Relaxed structures from a DFT study of Si substituting for Ti at the metastable form of the coincidence interface of C54 TiSi2(001) with N-terminated TiN(111)

They can include metastable forms and reference structures, such as a clean host or a free molecule. Learned potentials proposed many of the starting structures, and made any amorphous part.

A slab (N76Si80Ti97, net moment 2.1 μB), relaxed in r2SCAN with the first 59 atoms held:
253
Lattice="11.873 4.1324 0 2.3153 12.3972 0 0 0 33.23" pbc="T T F"
Ti 6.681 12.847 12.448
Ti 1.513 0.639 12.522
Ti 5.979 2.877 12.541
Ti 7.616 5.262 12.514
Ti 4.733 5.464 12.549
Ti 12.098 7.407 12.549
Ti 9.21 7.651 12.517
Ti 6.356 7.856 12.505
Ti 3.435 8.077 12.505
Ti 7.928 10.238 12.548
Ti 5.11 10.427 12.481
Ti 3.102 3.053 12.57
Ti 10.534 5.026 12.566
Ti 1.791 5.681 12.616
Ti 10.799 10.035 12.579
Ti 2.23 10.663 12.608
Ti 12.423 12.433 12.615
Ti 9.538 12.677 12.582
Ti 11.206 15.053 12.567
N 4.486 2.087 13.59
N 1.609 2.26 13.645
N 10.602 6.675 13.614
N 7.726 6.929 13.596
N 1.984 7.333 13.628
N 6.113 4.529 13.705
N 6.452 9.472 13.668
N 5.291 12.108 13.702
N 9.004 4.4 13.827
N 9.258 9.31 13.815
N 3.703 9.65 13.781
N 10.833 11.763 13.75
N 7.948 11.984 13.769
N 2.391 12.278 13.806
N 9.711 14.342 13.759
N 12.093 9.033 13.856
N 12.606 14.183 13.867
N 3.217 4.712 14.22
N 4.814 7.095 14.188
Si 4.128 8.533 15.147
Ti 4.155 11.219 15.131
Si 6.618 12.36 15.052
Ti 9.077 11.016 15.167
Si 8.97 5.514 15.3
Ti 6.744 7.011 15.324
Ti 11.276 15.274 15.314
Si 1.839 1.852 15.378
Ti 4.311 2.91 15.352
Si 6.627 4.293 15.409
Si 4.253 5.746 15.351
Ti 11.431 7.12 15.373
Si 9.136 8.355 15.383
Si 6.536 9.832 15.397
Si 11.361 12.067 15.446
Si 13.204 13.62 15.448
Si 9.004 14.188 15.393
Si 11.645 4.557 15.455
Ti 1.834 7.019 15.526
Si 11.561 9.672 15.485
Si 1.997 4.238 15.583
N 4.492 2.131 6.512
N 1.606 2.35 6.519
N 8.991 4.295 6.523
N 6.107 4.515 6.523
N 3.222 4.738 6.531
N 10.604 6.695 6.522
N 7.722 6.906 6.512
N 4.834 7.121 6.518
N 1.954 7.342 6.543
N 12.217 9.093 6.538
N 9.342 9.304 6.518
N 6.455 9.517 6.503
N 3.566 9.732 6.517
N 10.96 11.694 6.539
N 8.079 11.915 6.509
N 5.188 12.133 6.5
N 2.306 12.348 6.52
N 12.568 14.083 6.536
N 9.697 14.304 6.526
Ti 2.987 1.401 7.331
Ti 11.981 5.747 7.35
Ti 9.1 5.964 7.343
Ti 6.218 6.186 7.342
Ti 7.836 8.576 7.332
Ti 4.951 8.792 7.333
Ti 9.45 10.969 7.347
Ti 6.569 11.188 7.318
Ti 3.688 11.401 7.332
Ti 8.185 13.583 7.337
Ti 7.484 3.576 7.351
Ti 4.6 3.794 7.351
Ti 1.721 4.011 7.361
Ti 3.334 6.402 7.364
Ti 10.717 8.356 7.354
Ti 2.071 9.008 7.37
Ti 12.329 10.751 7.383
Ti 11.067 13.358 7.368
Ti 12.682 15.75 7.356
N 1.493 0.676 8.874
N 5.998 2.849 8.875
N 3.105 3.077 8.881
N 10.495 5.024 8.886
N 7.62 5.236 8.879
N 4.72 5.457 8.894
N 1.838 5.677 8.906
N 12.101 7.426 8.885
N 9.222 7.636 8.881
N 6.335 7.842 8.867
N 3.453 8.063 8.886
N 10.834 10.031 8.91
N 7.962 10.245 8.867
N 5.07 10.464 8.857
N 2.19 10.673 8.89
N 12.447 12.419 8.912
N 9.579 12.639 8.891
N 6.693 12.863 8.865
N 11.199 15.027 8.9
Ti 4.495 2.157 10.019
Ti 1.605 2.348 10.042
Ti 9 4.295 10.035
Ti 10.61 6.686 10.038
Ti 7.712 6.893 10.024
Ti 4.83 7.116 10.024
Ti 9.339 9.3 10.03
Ti 6.451 9.513 10.017
Ti 3.571 9.724 10.036
Ti 8.079 11.912 10.008
Ti 5.183 12.124 9.986
Ti 9.697 14.315 10.036
Ti 6.108 4.52 10.07
Ti 3.228 4.74 10.069
Ti 1.956 7.326 10.096
Ti 12.222 9.088 10.064
Ti 10.96 11.697 10.091
Ti 2.311 12.333 10.06
Ti 12.584 14.076 10.069
N 6.578 11.177 11.229
N 2.993 1.411 11.26
N 7.504 3.575 11.299
N 4.599 3.806 11.309
N 1.728 4.014 11.32
N 12.001 5.738 11.29
N 9.12 5.966 11.294
N 6.206 6.178 11.291
N 3.331 6.391 11.328
N 10.719 8.376 11.299
N 7.827 8.576 11.268
N 4.96 8.772 11.256
N 2.069 9.005 11.328
N 9.433 10.984 11.323
N 3.706 11.385 11.295
N 11.063 13.375 11.332
N 8.192 13.595 11.264
N 12.706 15.745 11.328
N 12.322 10.753 11.353
Ti 3.025 9.068 17.386
Ti 7.818 9.076 17.434
Si 7.786 11.811 17.416
Ti 10.168 13.197 17.428
Ti 5.478 13.252 17.376
Si 7.785 3.542 17.539
Ti 5.462 4.992 17.479
Ti 10.214 4.956 17.465
Si 5.429 7.719 17.493
Si 10.208 10.431 17.536
Si 5.452 10.58 17.476
Si 3.007 11.79 17.472
Si 12.572 14.676 17.523
Si 5.505 2.241 17.574
Si 0.786 2.266 17.617
Si 3.12 3.59 17.595
Si 3.15 6.333 17.559
Si 7.912 6.377 17.553
Si 10.184 7.662 17.586
Ti 12.629 9.09 17.646
Si 12.511 11.763 17.695
Si 3.136 2.184 19.645
Si 5.441 3.573 19.649
Si 10.162 3.584 19.649
Si 5.511 6.377 19.627
Si 3.038 7.732 19.618
Si 7.813 7.707 19.638
Ti 5.454 9.117 19.609
Si 3.117 10.472 19.593
Si 7.868 10.491 19.588
Si 10.151 11.816 19.638
Si 5.393 11.861 19.591
Ti 7.807 13.206 19.645
Si 10.224 14.591 19.63
Ti 0.722 0.801 19.665
Si 0.688 3.547 19.727
Ti 7.842 4.948 19.672
Ti 3.098 4.976 19.702
Si 10.252 6.331 19.67
Ti 10.21 9.082 19.7
Ti 12.556 13.252 19.681
Si 12.603 10.483 19.754
Ti 6.68 2.888 21.748
Ti 4.247 7.019 21.736
Si 4.241 9.788 21.742
Ti 6.632 11.152 21.717
Ti 13.766 15.303 21.715
Si 4.29 1.502 21.804
Ti 1.933 2.897 21.801
Si 9.062 4.249 21.788
Si 4.313 4.251 21.822
Si 1.879 5.643 21.844
Si 6.616 5.63 21.788
Si 11.406 5.644 21.833
Ti 9.033 7.05 21.788
Si 1.913 8.417 21.811
Si 6.681 8.428 21.766
Si 8.965 9.778 21.808
Ti 11.353 11.161 21.832
Si 4.284 12.565 21.791
Si 9.05 12.557 21.8
Si 11.385 8.415 21.862
Si 11.329 13.886 21.855
Si 4.287 5.66 23.84
Si 9.123 5.657 23.832
Si 4.435 8.396 23.799
Si 13.68 13.997 23.816
Si 2.03 1.527 23.913
Si 11.404 4.205 23.863
Si 1.769 4.3 23.895
Si 6.551 4.254 23.918
Ti 6.648 6.979 23.939
Si 11.584 9.734 23.937
Si 6.661 9.768 23.939
Ti 4.262 11.177 23.921
Si 6.673 12.456 23.87
Si 8.761 13.915 23.924
Ti 4.266 2.928 24.045
Ti 11.378 7.002 24.045
Ti 1.977 7.065 24.008
Si 8.806 8.469 23.963
Ti 9.028 11.146 24
Si 11.596 12.458 23.992
Ti 11.335 15.288 24.026
Si 3.269 9.237 25.666
Si 10.136 9.368 25.742
Si 10.087 13.018 25.675
Si 0.784 0.843 25.774
Si 2.932 4.89 25.762
Si 7.792 5.263 25.787
Ti 10.181 4.696 25.987
Ti 5.372 5.336 26.049
Si 9.54 7.127 26.006
Si 5.727 10.492 26.008
Ti 5.64 13.124 25.988
Ti 12.58 13.781 26
Ti 6.712 2.907 26.102
Si 5.411 7.981 26.058
Si 4.238 3.07 26.711

A slab (N76Si81Ti96), relaxed in r2SCAN with the first 59 atoms held:
253
Lattice="11.873 4.1324 0 2.3153 12.3972 0 0 0 33.23" pbc="T T F"
Ti 6.681 12.847 12.448
Ti 1.513 0.639 12.522
Ti 5.979 2.877 12.541
Ti 7.616 5.262 12.514
Ti 4.733 5.464 12.549
Ti 12.098 7.407 12.549
Ti 9.21 7.651 12.517
Ti 6.356 7.856 12.505
Ti 3.435 8.077 12.505
Ti 7.928 10.238 12.548
Ti 5.11 10.427 12.481
Ti 3.102 3.053 12.57
Ti 10.534 5.026 12.566
Ti 1.791 5.681 12.616
Ti 10.799 10.035 12.579
Ti 2.23 10.663 12.608
Ti 12.423 12.433 12.615
Ti 9.538 12.677 12.582
Ti 11.206 15.053 12.567
N 4.486 2.087 13.59
N 1.609 2.26 13.645
N 10.602 6.675 13.614
N 7.726 6.929 13.596
N 1.984 7.333 13.628
N 6.113 4.529 13.705
N 6.452 9.472 13.668
N 5.291 12.108 13.702
N 9.004 4.4 13.827
N 9.258 9.31 13.815
N 3.703 9.65 13.781
N 10.833 11.763 13.75
N 7.948 11.984 13.769
N 2.391 12.278 13.806
N 9.711 14.342 13.759
N 12.093 9.033 13.856
N 12.606 14.183 13.867
N 3.217 4.712 14.22
N 4.814 7.095 14.188
Si 4.128 8.533 15.147
Ti 4.155 11.219 15.131
Si 6.618 12.36 15.052
Ti 9.077 11.016 15.167
Si 8.97 5.514 15.3
Ti 6.744 7.011 15.324
Ti 11.276 15.274 15.314
Si 1.839 1.852 15.378
Ti 4.311 2.91 15.352
Si 6.627 4.293 15.409
Si 4.253 5.746 15.351
Ti 11.431 7.12 15.373
Si 9.136 8.355 15.383
Si 6.536 9.832 15.397
Si 11.361 12.067 15.446
Si 13.204 13.62 15.448
Si 9.004 14.188 15.393
Si 11.645 4.557 15.455
Ti 1.834 7.019 15.526
Si 11.561 9.672 15.485
Si 1.997 4.238 15.583
N 4.492 2.131 6.512
N 1.606 2.35 6.52
N 8.991 4.295 6.523
N 6.107 4.515 6.523
N 3.222 4.738 6.531
N 10.604 6.695 6.522
N 7.722 6.906 6.512
N 4.834 7.121 6.518
N 1.954 7.342 6.543
N 12.217 9.093 6.538
N 9.342 9.304 6.518
N 6.456 9.517 6.503
N 3.566 9.732 6.517
N 10.96 11.694 6.539
N 8.079 11.915 6.509
N 5.188 12.133 6.5
N 2.307 12.348 6.52
N 12.568 14.083 6.536
N 9.697 14.304 6.526
Ti 2.987 1.401 7.331
Ti 11.981 5.747 7.35
Ti 9.1 5.964 7.343
Ti 6.218 6.186 7.342
Ti 7.836 8.576 7.332
Ti 4.951 8.792 7.333
Ti 9.45 10.969 7.347
Ti 6.569 11.188 7.318
Ti 3.688 11.401 7.332
Ti 8.185 13.583 7.337
Ti 7.484 3.575 7.351
Ti 4.6 3.794 7.351
Ti 1.721 4.011 7.361
Ti 3.334 6.402 7.363
Ti 10.717 8.356 7.354
Ti 2.071 9.008 7.37
Ti 12.329 10.752 7.383
Ti 11.067 13.358 7.368
Ti 12.682 15.75 7.356
N 1.493 0.676 8.874
N 5.998 2.849 8.876
N 3.106 3.077 8.881
N 10.495 5.024 8.887
N 7.62 5.236 8.88
N 4.72 5.457 8.894
N 1.838 5.677 8.906
N 12.101 7.426 8.886
N 9.222 7.636 8.881
N 6.335 7.842 8.867
N 3.453 8.063 8.886
N 10.834 10.031 8.911
N 7.962 10.245 8.868
N 5.07 10.464 8.858
N 2.19 10.673 8.89
N 12.447 12.419 8.912
N 9.579 12.639 8.892
N 6.693 12.862 8.865
N 11.199 15.027 8.9
Ti 4.495 2.157 10.019
Ti 1.605 2.348 10.043
Ti 9 4.295 10.035
Ti 10.61 6.686 10.038
Ti 7.712 6.893 10.024
Ti 4.83 7.116 10.023
Ti 9.339 9.3 10.03
Ti 6.451 9.513 10.016
Ti 3.571 9.724 10.036
Ti 8.079 11.912 10.008
Ti 5.183 12.124 9.986
Ti 9.697 14.315 10.037
Ti 6.108 4.52 10.07
Ti 3.227 4.74 10.069
Ti 1.956 7.326 10.096
Ti 12.222 9.088 10.064
Ti 10.96 11.697 10.091
Ti 2.311 12.332 10.06
Ti 12.584 14.076 10.069
N 6.578 11.177 11.229
N 2.993 1.411 11.26
N 7.504 3.575 11.299
N 4.599 3.806 11.309
N 1.727 4.014 11.32
N 12.001 5.738 11.29
N 9.12 5.966 11.294
N 6.206 6.178 11.291
N 3.331 6.391 11.328
N 10.719 8.375 11.299
N 7.827 8.576 11.268
N 4.96 8.772 11.256
N 2.069 9.005 11.328
N 9.433 10.984 11.323
N 3.706 11.385 11.295
N 11.063 13.375 11.332
N 8.192 13.594 11.264
N 12.706 15.745 11.328
N 12.322 10.753 11.353
Ti 3.028 9.064 17.385
Ti 7.817 9.075 17.436
Si 7.786 11.813 17.415
Ti 10.166 13.198 17.426
Ti 5.476 13.25 17.373
Si 7.787 3.547 17.543
Ti 5.461 4.992 17.482
Ti 10.214 4.956 17.465
Si 5.428 7.714 17.496
Si 10.209 10.435 17.536
Si 5.451 10.571 17.474
Si 3.005 11.783 17.467
Si 12.569 14.672 17.526
Si 5.506 2.243 17.574
Si 0.784 2.272 17.614
Si 3.119 3.588 17.595
Si 3.151 6.332 17.558
Si 7.914 6.375 17.557
Si 10.185 7.664 17.582
Ti 12.631 9.092 17.646
Si 12.512 11.771 17.694
Ti 0.72 0.795 19.646
Si 3.13 2.184 19.644
Si 5.526 6.375 19.639
Si 3.049 7.73 19.621
Si 7.808 7.706 19.645
Ti 5.462 9.111 19.61
Si 3.119 10.464 19.593
Si 7.86 10.494 19.586
Si 10.15 11.825 19.635
Si 5.402 11.854 19.581
Ti 7.802 13.209 19.642
Si 10.216 14.593 19.626
Si 0.691 3.548 19.729
Si 5.435 3.57 19.652
Si 10.172 3.587 19.653
Ti 7.84 4.947 19.681
Ti 3.105 4.974 19.699
Si 10.247 6.336 19.662
Ti 10.213 9.087 19.695
Si 12.601 10.485 19.75
Ti 12.558 13.252 19.688
Ti 4.261 7.011 21.748
Si 4.231 9.765 21.73
Ti 6.626 11.164 21.725
Si 4.286 12.529 21.739
Ti 13.767 15.284 21.723
Si 4.266 1.502 21.813
Ti 1.92 2.872 21.804
Ti 6.678 2.897 21.75
Si 4.309 4.245 21.831
Si 9.071 4.231 21.803
Si 6.614 5.621 21.821
Si 1.885 5.663 21.82
Si 11.39 5.651 21.795
Ti 9.042 7.059 21.783
Si 1.944 8.412 21.813
Si 6.693 8.434 21.793
Si 8.97 9.809 21.786
Ti 11.365 11.186 21.826
Si 9.052 12.576 21.79
Si 11.397 8.449 21.867
Si 11.312 13.902 21.851
Si 11.47 4.252 23.829
Si 9.148 5.628 23.825
Si 4.502 8.394 23.806
Si 1.88 1.373 23.934
Si 1.731 4.312 23.859
Si 4.343 5.669 23.852
Si 8.814 8.524 23.92
Ti 4.24 11.148 23.898
Si 6.65 12.49 23.884
Si 13.666 13.938 23.888
Si 8.768 13.95 23.916
Si 6.568 4.19 23.959
Ti 1.988 7.041 24.016
Ti 6.721 6.964 24.005
Ti 11.351 7.076 24.007
Si 6.669 9.815 23.971
Si 11.59 9.819 23.968
Ti 9.034 11.175 23.979
Si 11.624 12.589 23.961
Ti 4.166 2.914 24.072
Ti 11.322 15.326 24.074
Si 10.132 13.096 25.62
Si 3.277 9.238 25.664
Si 10.115 9.438 25.717
Si 2.855 5.071 25.791
Si 7.906 5.073 25.838
Si 1.624 2.78 25.906
Ti 10.557 5.024 25.943
Si 9.323 7.221 25.924
Si 5.552 10.448 26.031
Ti 5.571 13.166 25.984
Ti 5.379 5.255 26.061
Si 5.334 7.911 26.075
Ti 6.58 2.794 26.214
Si 4.091 3.113 26.73
Si 9.012 3.231 26.794

A slab (N76Si80Ti97, net moment 1.3 μB), relaxed in r2SCAN with the first 59 atoms held:
253
Lattice="11.873 4.1324 0 2.3153 12.3972 0 0 0 33.23" pbc="T T F"
Ti 6.681 12.847 12.448
Ti 1.513 0.639 12.522
Ti 5.979 2.877 12.541
Ti 7.616 5.262 12.514
Ti 4.733 5.464 12.549
Ti 12.098 7.407 12.549
Ti 9.21 7.651 12.517
Ti 6.356 7.856 12.505
Ti 3.435 8.077 12.505
Ti 7.928 10.238 12.548
Ti 5.11 10.427 12.481
Ti 3.102 3.053 12.57
Ti 10.534 5.026 12.566
Ti 1.791 5.681 12.616
Ti 10.799 10.035 12.579
Ti 2.23 10.663 12.608
Ti 12.423 12.433 12.615
Ti 9.538 12.677 12.582
Ti 11.206 15.053 12.567
N 4.486 2.087 13.59
N 1.609 2.26 13.645
N 10.602 6.675 13.614
N 7.726 6.929 13.596
N 1.984 7.333 13.628
N 6.113 4.529 13.705
N 6.452 9.472 13.668
N 5.291 12.108 13.702
N 9.004 4.4 13.827
N 9.258 9.31 13.815
N 3.703 9.65 13.781
N 10.833 11.763 13.75
N 7.948 11.984 13.769
N 2.391 12.278 13.806
N 9.711 14.342 13.759
N 12.093 9.033 13.856
N 12.606 14.183 13.867
N 3.217 4.712 14.22
N 4.814 7.095 14.188
Si 4.128 8.533 15.147
Ti 4.155 11.219 15.131
Si 6.618 12.36 15.052
Ti 9.077 11.016 15.167
Si 8.97 5.514 15.3
Ti 6.744 7.011 15.324
Ti 11.276 15.274 15.314
Si 1.839 1.852 15.378
Ti 4.311 2.91 15.352
Si 6.627 4.293 15.409
Si 4.253 5.746 15.351
Ti 11.431 7.12 15.373
Si 9.136 8.355 15.383
Si 6.536 9.832 15.397
Si 11.361 12.067 15.446
Si 13.204 13.62 15.448
Si 9.004 14.188 15.393
Si 11.645 4.557 15.455
Ti 1.834 7.019 15.526
Si 11.561 9.672 15.485
Si 1.997 4.238 15.583
N 4.492 2.131 6.512
N 1.606 2.35 6.52
N 8.991 4.295 6.523
N 6.107 4.516 6.523
N 3.222 4.738 6.53
N 10.604 6.695 6.522
N 7.722 6.906 6.512
N 4.834 7.121 6.518
N 1.954 7.342 6.543
N 12.217 9.093 6.538
N 9.342 9.304 6.518
N 6.456 9.517 6.503
N 3.566 9.732 6.517
N 10.96 11.694 6.539
N 8.079 11.915 6.509
N 5.188 12.133 6.5
N 2.306 12.348 6.519
N 12.568 14.083 6.536
N 9.697 14.304 6.526
Ti 2.987 1.401 7.331
Ti 11.981 5.747 7.349
Ti 9.1 5.964 7.343
Ti 6.218 6.186 7.342
Ti 7.836 8.576 7.332
Ti 4.951 8.792 7.333
Ti 9.45 10.969 7.347
Ti 6.569 11.188 7.317
Ti 3.688 11.401 7.332
Ti 8.185 13.583 7.337
Ti 7.484 3.576 7.351
Ti 4.6 3.795 7.351
Ti 1.721 4.011 7.361
Ti 3.334 6.402 7.363
Ti 10.717 8.356 7.354
Ti 2.071 9.008 7.37
Ti 12.33 10.752 7.383
Ti 11.067 13.358 7.368
Ti 12.682 15.75 7.355
N 1.493 0.676 8.874
N 5.998 2.849 8.876
N 3.105 3.077 8.881
N 10.494 5.024 8.886
N 7.62 5.236 8.88
N 4.72 5.457 8.894
N 1.838 5.677 8.906
N 12.101 7.426 8.885
N 9.222 7.636 8.881
N 6.335 7.842 8.867
N 3.453 8.063 8.886
N 10.834 10.031 8.911
N 7.962 10.245 8.867
N 5.07 10.464 8.858
N 2.19 10.673 8.89
N 12.447 12.419 8.912
N 9.58 12.639 8.891
N 6.693 12.862 8.865
N 11.199 15.027 8.9
Ti 4.495 2.157 10.019
Ti 1.605 2.348 10.042
Ti 9 4.295 10.035
Ti 10.61 6.686 10.038
Ti 7.711 6.892 10.024
Ti 4.83 7.116 10.024
Ti 9.339 9.3 10.03
Ti 6.451 9.513 10.016
Ti 3.571 9.724 10.036
Ti 8.079 11.912 10.008
Ti 5.182 12.124 9.986
Ti 9.697 14.315 10.037
Ti 6.108 4.52 10.07
Ti 3.228 4.74 10.069
Ti 1.955 7.326 10.096
Ti 12.222 9.089 10.064
Ti 10.96 11.697 10.091
Ti 2.311 12.333 10.059
Ti 12.584 14.077 10.069
N 6.578 11.177 11.229
N 2.993 1.411 11.26
N 7.504 3.576 11.299
N 4.599 3.806 11.309
N 1.728 4.014 11.32
N 12.001 5.738 11.29
N 9.12 5.966 11.294
N 6.206 6.178 11.291
N 3.331 6.391 11.328
N 10.718 8.375 11.299
N 7.827 8.576 11.267
N 4.96 8.772 11.256
N 2.068 9.005 11.328
N 9.433 10.984 11.322
N 3.706 11.385 11.295
N 11.063 13.375 11.332
N 8.192 13.595 11.264
N 12.706 15.745 11.328
N 12.322 10.753 11.353
Ti 3.022 9.071 17.382
Ti 7.819 9.072 17.43
Si 7.784 11.806 17.414
Ti 5.477 13.25 17.371
Ti 10.164 13.197 17.444
Si 7.785 3.539 17.546
Ti 5.46 4.984 17.478
Ti 10.213 4.954 17.468
Si 7.913 6.368 17.545
Si 5.428 7.719 17.479
Si 10.211 10.431 17.544
Si 5.451 10.573 17.465
Si 2.998 11.787 17.471
Si 12.572 14.674 17.532
Si 5.508 2.24 17.575
Si 0.787 2.266 17.622
Si 3.119 3.588 17.588
Si 3.149 6.337 17.554
Si 10.185 7.664 17.591
Ti 12.628 9.09 17.653
Si 12.508 11.771 17.7
Si 3.128 2.185 19.631
Si 5.517 6.375 19.6
Si 3.007 7.745 19.613
Si 7.839 7.697 19.624
Ti 5.445 9.115 19.591
Si 3.101 10.477 19.601
Si 7.891 10.491 19.571
Si 5.39 11.853 19.576
Ti 7.82 13.198 19.637
Ti 0.726 0.79 19.667
Si 0.699 3.543 19.744
Si 5.45 3.565 19.659
Si 10.158 3.582 19.657
Ti 3.103 4.979 19.683
Ti 7.848 4.952 19.671
Si 10.266 6.329 19.668
Ti 10.215 9.079 19.718
Si 10.146 11.808 19.66
Ti 12.539 13.255 19.702
Si 10.213 14.606 19.663
Si 12.586 10.49 19.762
Ti 4.256 7.035 21.683
Si 6.671 8.395 21.702
Si 4.227 9.795 21.74
Ti 6.623 11.124 21.676
Ti 13.762 15.306 21.743
Si 4.275 1.537 21.75
Ti 1.949 2.86 21.818
Ti 6.652 2.889 21.818
Si 4.306 4.276 21.794
Si 9.066 4.261 21.798
Si 6.621 5.649 21.771
Si 11.402 5.613 21.836
Si 1.882 5.675 21.814
Ti 9.055 7.035 21.794
Si 1.899 8.435 21.846
Si 4.311 12.522 21.795
Si 9.039 12.562 21.845
Si 11.417 8.424 21.884
Si 8.97 9.758 21.855
Ti 11.348 11.155 21.874
Si 11.295 13.876 21.882
Si 4.271 8.383 23.725
Si 6.579 12.426 23.703
Si 4.279 5.716 23.78
Si 6.762 9.701 23.817
Si 1.796 4.324 23.85
Si 11.612 4.316 23.937
Si 6.588 4.408 23.912
Si 9.184 5.657 23.875
Ti 6.609 7.063 23.906
Si 8.885 8.39 23.945
Si 13.671 14.106 23.901
Si 1.985 1.369 24.028
Ti 4.221 3.025 24.016
Ti 1.958 7.05 24.038
Ti 11.476 7.012 24.037
Si 11.577 9.722 24.014
Ti 4.331 11.102 24.022
Si 8.595 13.825 24.01
Ti 11.336 15.308 24.036
Ti 8.922 11.139 24.085
Si 11.547 12.428 24.054
Si 3.081 8.97 25.68
Si 9.98 13.02 25.739
Si 2.898 5.158 25.79
Si 5.546 8.727 25.786
Si 10.093 9.238 25.785
Ti 10.159 4.501 25.935
Ti 5.417 5.54 25.949
Si 7.86 5.483 25.885
Si 6.541 10.927 25.866
Ti 6.309 13.463 25.858
Si 2.019 2.858 25.956
Ti 6.777 3.037 26.005
Ti 12.464 13.735 26.021
Si 10.016 6.957 26.198
Si 4.397 3.383 26.748
